Relaxed structures: CuSbTe

In CuSbTe, one Cu atom in 8 was replaced by Mn, Fe or Zn. All runs used one cell of 24 atoms, in which the atoms and the lattice relaxed.

CuSbTe (Pnma), relaxed in BEEF-vdW (VASP):
{"group": "Pnma", "cell": {"a": 13.076, "b": 4.44, "c": 6.223}, "sites": [["Cu", "4c", 0.1781, 0.25, 0.0836], ["Sb", "4c", 0.0226, 0.25, 0.3525], ["Te", "4c", 0.1715, 0.75, 0.8645]]}

CuSbTe (Pnma), relaxed in rVV10+U (our DFT code):
{"group": "Pnma", "cell": {"a": 13.04, "b": 4.443, "c": 6.237}, "sites": [["Cu", "4c", 0.1787, 0.25, 0.0813], ["Sb", "4c", 0.0221, 0.25, 0.3528], ["Te", "4c", 0.1711, 0.75, 0.8638]]}

CuSbTe (Pnma), relaxed in HSE12 (our DFT code):
{"group": "Pnma", "cell": {"a": 13.001, "b": 4.337, "c": 6.121}, "sites": [["Cu", "4c", 0.1748, 0.25, 0.087], ["Sb", "4c", 0.0186, 0.25, 0.3511], ["Te", "4c", 0.1713, 0.75, 0.8575]]}

Mn substituting for Cu in CuSbTe (Pnma), 1 in 8, spin-polarized, relaxed in r2SCAN (our DFT code):
24
Lattice="-0.0064 4.4026 6.0909 -0.0064 -4.4026 6.0909 12.9844 0 -0.0135" pbc="T T T"
Sb 0.182 1.101 2.224
Te 4.309 1.101 2.283
Cu 8.779 1.101 2.534
Cu 4.257 -1.127 3.58
Te 8.741 -1.108 3.838
Sb 12.66 -1.139 3.938
Sb 6.245 -1.114 5.189
Te 2.243 -1.003 5.195
Te 2.243 3.204 5.195
Sb 6.245 3.316 5.189
Cu 10.67 -1.111 5.551
Cu 10.67 3.312 5.551
Mn 2.299 -3.302 6.594
Cu 2.261 1.101 6.681
Te 10.663 -3.302 6.897
Te 10.712 1.101 6.879
Sb 6.83 -3.302 6.982
Sb 6.764 1.101 6.982
Sb 0.235 1.101 8.232
Te 4.246 1.101 8.307
Cu 8.766 1.101 8.574
Cu 4.251 -1.074 9.67
Te 8.734 -1.094 9.929
Sb 12.653 -1.063 10.029

Mn substituting for Cu in CuSbTe (Pnma), 1 in 8, spin-polarized, relaxed in PBEsol (VASP):
24
Lattice="-0.0012 4.3627 6.031 -0.0012 -4.3627 6.031 12.8183 0 -0.0026" pbc="T T T"
Sb 0.261 1.091 2.152
Te 4.187 1.091 2.248
Cu 8.685 1.091 2.53
Cu 4.177 -1.105 3.532
Te 8.645 -1.097 3.802
Sb 12.486 -1.111 3.907
Sb 6.14 -1.105 5.14
Sb 6.14 3.286 5.14
Te 2.227 -1.014 5.18
Te 2.227 3.195 5.18
Cu 10.528 -1.097 5.522
Cu 10.528 3.278 5.522
Mn 2.283 -3.272 6.503
Cu 2.263 1.091 6.596
Te 10.539 -3.272 6.828
Te 10.577 1.091 6.816
Sb 6.748 -3.272 6.935
Sb 6.707 1.091 6.92
Sb 0.269 1.091 8.157
Te 4.191 1.091 8.247
Cu 8.678 1.091 8.52
Cu 4.176 -1.077 9.563
Te 8.643 -1.084 9.833
Sb 12.485 -1.07 9.938

Mn substituting for Cu in CuSbTe (Pnma), 1 in 8, spin-polarized, relaxed in BEEF-vdW (VASP):
24
Lattice="-0.0064 4.4815 6.2376 -0.0064 -4.4815 6.2376 13.1287 0 -0.0138" pbc="T T T"
Sb 0.224 1.12 2.267
Te 4.319 1.12 2.314
Cu 8.891 1.12 2.616
Cu 4.28 -1.142 3.638
Te 8.825 -1.126 3.933
Sb 12.804 -1.152 4.025
Sb 6.308 -1.133 5.318
Te 2.257 -1.047 5.336
Te 2.257 3.288 5.336
Sb 6.308 3.373 5.318
Cu 10.769 -1.133 5.71
Cu 10.769 3.374 5.71
Mn 2.324 -3.361 6.742
Cu 2.314 1.12 6.812
Sb 6.893 -3.361 7.147
Te 10.799 -3.361 7.072
Sb 6.852 1.12 7.138
Te 10.852 1.12 7.05
Sb 0.251 1.12 8.439
Te 4.313 1.12 8.501
Cu 8.89 1.12 8.807
Cu 4.274 -1.099 9.875
Te 8.819 -1.115 10.171
Sb 12.797 -1.088 10.262

Mn substituting for Cu in CuSbTe (Pnma), 1 in 8, spin-polarized, relaxed in rVV10+U (our DFT code):
24
Lattice="-0.0118 4.5292 6.2067 -0.0118 -4.5292 6.2067 13.1171 0 -0.0251" pbc="T T T"
Sb 0.141 1.132 2.342
Te 4.431 1.132 2.308
Cu 8.89 1.132 2.641
Cu 4.279 -1.174 3.572
Te 8.792 -1.143 3.935
Sb 12.751 -1.218 3.974
Te 2.233 -1.032 5.244
Te 2.233 3.297 5.244
Sb 6.282 -1.139 5.308
Sb 6.282 3.404 5.308
Cu 10.74 -1.14 5.72
Cu 10.74 3.405 5.72
Mn 2.31 -3.397 6.686
Cu 2.324 1.132 6.73
Te 10.852 1.132 7.026
Sb 6.903 -3.397 7.071
Te 10.805 -3.397 7.054
Sb 6.863 1.132 7.076
Sb 0.269 1.132 8.393
Te 4.327 1.132 8.415
Cu 8.889 1.132 8.795
Cu 4.268 -1.09 9.778
Te 8.78 -1.121 10.142
Sb 12.739 -1.047 10.181

Fe substituting for Cu in CuSbTe (Pnma), 1 in 8, spin-polarized, relaxed in r2SCAN (our DFT code):
24
Lattice="-0.0118 4.3329 6.1045 -0.0118 -4.3329 6.1045 12.9549 0 -0.025" pbc="T T T"
Sb 0.255 1.083 2.14
Te 4.22 1.083 2.226
Cu 8.757 1.083 2.491
Cu 4.2 -1.087 3.587
Te 8.722 -1.083 3.849
Sb 12.66 -1.082 3.948
Sb 6.211 -1.089 5.172
Sb 6.211 3.256 5.172
Te 2.25 -1.066 5.262
Te 2.25 3.233 5.262
Cu 10.661 -1.089 5.537
Cu 10.661 3.255 5.537
Fe 2.229 -3.25 6.672
Cu 2.258 1.083 6.668
Te 10.673 -3.25 6.906
Te 10.696 1.083 6.903
Sb 6.75 -3.25 7.009
Sb 6.74 1.083 7.005
Sb 0.248 1.083 8.255
Te 4.229 1.083 8.323
Cu 8.75 1.083 8.587
Cu 4.188 -1.079 9.691
Te 8.71 -1.083 9.954
Sb 12.648 -1.085 10.053

Fe substituting for Cu in CuSbTe (Pnma), 1 in 8, spin-polarized, relaxed in PBEsol (VASP):
24
Lattice="-0.0041 4.2906 6.0402 -0.0041 -4.2906 6.0402 12.8128 0 -0.0086" pbc="T T T"
Sb 0.339 1.073 2.068
Te 4.112 1.073 2.209
Cu 8.677 1.073 2.484
Cu 4.126 -1.08 3.545
Te 8.636 -1.071 3.818
Sb 12.506 -1.056 3.914
Sb 6.112 -1.08 5.126
Sb 6.112 3.225 5.126
Te 2.232 -1.092 5.248
Te 2.232 3.237 5.248
Cu 10.534 -1.079 5.503
Cu 10.534 3.224 5.503
Fe 2.252 -3.218 6.59
Cu 2.267 1.073 6.573
Te 10.565 -3.218 6.843
Te 10.593 1.073 6.84
Sb 6.714 1.073 6.933
Sb 6.686 -3.218 6.957
Sb 0.294 1.073 8.177
Te 4.191 1.073 8.236
Cu 8.689 1.073 8.524
Cu 4.122 -1.065 9.585
Te 8.632 -1.074 9.858
Sb 12.502 -1.089 9.954

Fe substituting for Cu in CuSbTe (Pnma), 1 in 8, spin-polarized, relaxed in BEEF-vdW (VASP):
24
Lattice="-0.0088 4.4223 6.2319 -0.0088 -4.4223 6.2319 13.1253 0 -0.0188" pbc="T T T"
Sb 0.295 1.106 2.183
Te 4.248 1.106 2.25
Cu 8.893 1.106 2.564
Cu 4.228 -1.107 3.641
Te 8.822 -1.105 3.937
Sb 12.83 -1.102 4.027
Sb 6.285 -1.109 5.291
Sb 6.285 3.32 5.291
Te 2.267 -1.112 5.389
Te 2.267 3.323 5.389
Cu 10.785 -1.112 5.682
Cu 10.785 3.323 5.682
Fe 2.265 -3.317 6.796
Cu 2.322 1.106 6.78
Sb 6.834 -3.317 7.149
Te 10.844 -3.317 7.057
Sb 6.847 1.106 7.145
Te 10.863 1.106 7.057
Sb 0.267 1.106 8.438
Te 4.309 1.106 8.494
Cu 8.897 1.106 8.798
Cu 4.219 -1.105 9.873
Te 8.813 -1.106 10.169
Sb 12.821 -1.109 10.258

Fe substituting for Cu in CuSbTe (Pnma), 1 in 8, spin-polarized, relaxed in rVV10+U (our DFT code):
24
Lattice="-0.0058 4.4426 6.2619 -0.0058 -4.4426 6.2619 13.0956 0 -0.0127" pbc="T T T"
Sb 0.218 1.111 2.252
Te 4.382 1.111 2.291
Cu 8.892 1.111 2.635
Cu 4.232 -1.12 3.623
Te 8.786 -1.117 3.977
Sb 12.79 -1.123 4.058
Sb 6.267 -1.122 5.333
Sb 6.267 3.343 5.333
Te 2.251 -1.069 5.35
Te 2.251 3.29 5.35
Cu 10.74 -1.115 5.747
Cu 10.74 3.336 5.747
Fe 2.295 -3.332 6.813
Cu 2.318 1.111 6.778
Te 10.817 -3.332 7.115
Te 10.837 1.111 7.103
Sb 6.874 -3.332 7.174
Sb 6.824 1.111 7.168
Sb 0.265 1.111 8.467
Te 4.299 1.111 8.514
Cu 8.872 1.111 8.863
Cu 4.226 -1.102 9.885
Te 8.781 -1.105 10.239
Sb 12.785 -1.098 10.32

Fe substituting for Cu in CuSbTe (Pnma), 1 in 8, spin-polarized, relaxed in HSE06 (our DFT code):
24
Lattice="-0.0052 4.345 6.1433 -0.0052 -4.345 6.1433 13.0196 0 -0.0109" pbc="T T T"
Sb 0.22 1.086 2.176
Te 4.29 1.086 2.199
Cu 8.791 1.086 2.547
Cu 4.248 -1.091 3.587
Te 8.743 -1.088 3.933
Sb 12.751 -1.091 3.984
Te 2.239 -1.058 5.235
Sb 6.268 -1.092 5.222
Te 2.239 3.23 5.235
Sb 6.268 3.264 5.222
Cu 10.723 -1.094 5.612
Cu 10.723 3.267 5.612
Fe 2.227 -3.259 6.705
Cu 2.272 1.086 6.686
Te 10.761 -3.259 7.015
Sb 6.762 1.086 7.048
Te 10.779 1.086 6.999
Sb 6.778 -3.259 7.05
Sb 0.233 1.086 8.304
Te 4.281 1.086 8.329
Cu 8.79 1.086 8.674
Cu 4.243 -1.081 9.73
Te 8.738 -1.085 10.076
Sb 12.745 -1.081 10.128

Fe substituting for Cu in CuSbTe (Pnma), 1 in 8, spin-polarized, relaxed in HSE12 (our DFT code):
24
Lattice="-0.0057 4.3355 6.1429 -0.0057 -4.3355 6.1429 13.0334 0 -0.0121" pbc="T T T"
Sb 0.207 1.084 2.182
Te 4.304 1.084 2.194
Cu 8.797 1.084 2.551
Cu 4.26 -1.092 3.586
Te 8.747 -1.087 3.943
Sb 12.77 -1.093 3.981
Te 2.236 -1.055 5.219
Sb 6.281 -1.095 5.224
Te 2.236 3.223 5.219
Sb 6.281 3.263 5.224
Cu 10.738 -1.093 5.611
Cu 10.738 3.261 5.611
Fe 2.223 -3.252 6.71
Cu 2.268 1.084 6.68
Te 10.775 -3.252 7.026
Sb 6.76 1.084 7.04
Te 10.796 1.084 7.008
Sb 6.778 -3.252 7.054
Sb 0.228 1.084 8.301
Te 4.29 1.084 8.313
Cu 8.793 1.084 8.668
Cu 4.254 -1.075 9.729
Te 8.741 -1.08 10.086
Sb 12.764 -1.075 10.124

Zn substituting for Cu in CuSbTe (Pnma), 1 in 8, relaxed in r2SCAN (our DFT code):
24
Lattice="0.0046 4.362 6.0993 0.0046 -4.362 6.0993 13.0531 0 0.0096" pbc="T T T"
Sb 0.154 1.091 2.206
Te 4.311 1.091 2.289
Cu 8.811 1.091 2.498
Cu 4.277 -1.112 3.619
Te 8.805 -1.092 3.843
Sb 12.757 -1.136 3.991
Sb 6.29 -1.087 5.19
Sb 6.29 3.268 5.19
Te 2.291 -1.036 5.255
Te 2.291 3.217 5.255
Cu 10.732 -1.089 5.546
Cu 10.732 3.27 5.546
Zn 2.307 -3.272 6.661
Cu 2.312 1.091 6.712
Te 10.731 -3.272 6.889
Te 10.781 1.091 6.9
Sb 6.834 -3.272 6.996
Sb 6.814 1.091 7.014
Sb 0.256 1.091 8.224
Te 4.289 1.091 8.344
Cu 8.83 1.091 8.581
Cu 4.282 -1.069 9.718
Te 8.809 -1.089 9.943
Sb 12.761 -1.045 10.09

Zn substituting for Cu in CuSbTe (Pnma), 1 in 8, relaxed in PBEsol (VASP):
24
Lattice="0.0049 4.3315 6.0568 0.0049 -4.3315 6.0568 12.9241 0 0.0104" pbc="T T T"
Sb 0.179 1.083 2.191
Te 4.28 1.083 2.277
Cu 8.746 1.083 2.501
Cu 4.213 -1.101 3.573
Te 8.718 -1.087 3.813
Sb 12.598 -1.131 3.968
Sb 6.195 -1.077 5.153
Te 2.269 -1.019 5.217
Te 2.269 3.185 5.217
Sb 6.195 3.242 5.153
Cu 10.6 -1.08 5.528
Cu 10.6 3.246 5.528
Zn 2.303 -3.249 6.597
Cu 2.316 1.083 6.653
Te 10.628 -3.249 6.838
Te 10.675 1.083 6.847
Sb 6.798 -3.249 6.943
Sb 6.78 1.083 6.966
Sb 0.283 1.083 8.165
Te 4.253 1.083 8.294
Cu 8.768 1.083 8.539
Cu 4.217 -1.064 9.63
Te 8.722 -1.079 9.87
Sb 12.603 -1.035 10.025

Zn substituting for Cu in CuSbTe (Pnma), 1 in 8, relaxed in BEEF-vdW (VASP):
24
Lattice="0.0054 4.4514 6.2397 0.0054 -4.4514 6.2397 13.2399 0 0.0115" pbc="T T T"
Sb 0.165 1.113 2.266
Te 4.395 1.113 2.32
Cu 8.959 1.113 2.586
Cu 4.322 -1.135 3.667
Te 8.911 -1.114 3.948
Sb 12.926 -1.159 4.078
Sb 6.368 -1.106 5.319
Sb 6.368 3.332 5.319
Te 2.306 -1.054 5.358
Te 2.306 3.28 5.358
Cu 10.859 -1.109 5.71
Cu 10.859 3.334 5.71
Zn 2.357 -3.339 6.783
Cu 2.373 1.113 6.845
Sb 6.944 -3.339 7.143
Te 10.91 -3.339 7.063
Te 10.955 1.113 7.078
Sb 6.929 1.113 7.167
Sb 0.268 1.113 8.423
Te 4.376 1.113 8.522
Cu 8.98 1.113 8.818
Cu 4.327 -1.091 9.906
Te 8.917 -1.112 10.188
Sb 12.931 -1.066 10.317

Zn substituting for Cu in CuSbTe (Pnma), 1 in 8, relaxed in rVV10+U (our DFT code):
24
Lattice="0.0056 4.4524 6.2321 0.0056 -4.4524 6.2321 13.2036 0 0.012" pbc="T T T"
Sb 0.18 1.113 2.256
Te 4.378 1.113 2.306
Cu 8.942 1.113 2.608
Cu 4.3 -1.138 3.641
Te 8.879 -1.114 3.955
Sb 12.89 -1.157 4.065
Te 2.289 -1.065 5.347
Sb 6.348 -1.108 5.317
Te 2.289 3.291 5.347
Sb 6.348 3.334 5.317
Cu 10.822 -1.108 5.725
Cu 10.822 3.335 5.725
Zn 2.358 -3.339 6.767
Cu 2.372 1.113 6.813
Sb 6.927 -3.339 7.132
Te 10.888 -3.339 7.066
Sb 6.915 1.113 7.15
Te 10.936 1.113 7.08
Sb 0.272 1.113 8.417
Te 4.373 1.113 8.495
Cu 8.965 1.113 8.829
Cu 4.306 -1.088 9.873
Te 8.885 -1.113 10.187
Sb 12.896 -1.069 10.297

Zn substituting for Cu in CuSbTe (Pnma), 1 in 8, relaxed in HSE06 (our DFT code):
24
Lattice="-0.0076 4.4407 6.065 -0.0076 -4.4407 6.065 13.0065 0 -0.0165" pbc="T T T"
Te 4.316 1.11 2.197
Sb 0.165 1.11 2.264
Cu 8.765 1.11 2.537
Cu 4.254 -1.14 3.519
Sb 12.7 -1.193 3.895
Te 8.721 -1.116 3.879
Te 2.223 -1.071 5.149
Te 2.223 3.291 5.149
Sb 6.251 -1.097 5.18
Sb 6.251 3.317 5.18
Cu 10.704 -1.12 5.564
Cu 10.704 3.34 5.564
Zn 2.24 -3.331 6.56
Cu 2.289 1.11 6.586
Sb 6.776 -3.331 6.911
Te 10.742 -3.331 6.929
Sb 6.791 1.11 6.933
Te 10.777 1.11 6.899
Sb 0.256 1.11 8.188
Te 4.302 1.11 8.21
Cu 8.795 1.11 8.583
Cu 4.247 -1.081 9.584
Te 8.713 -1.105 9.944
Sb 12.692 -1.027 9.96
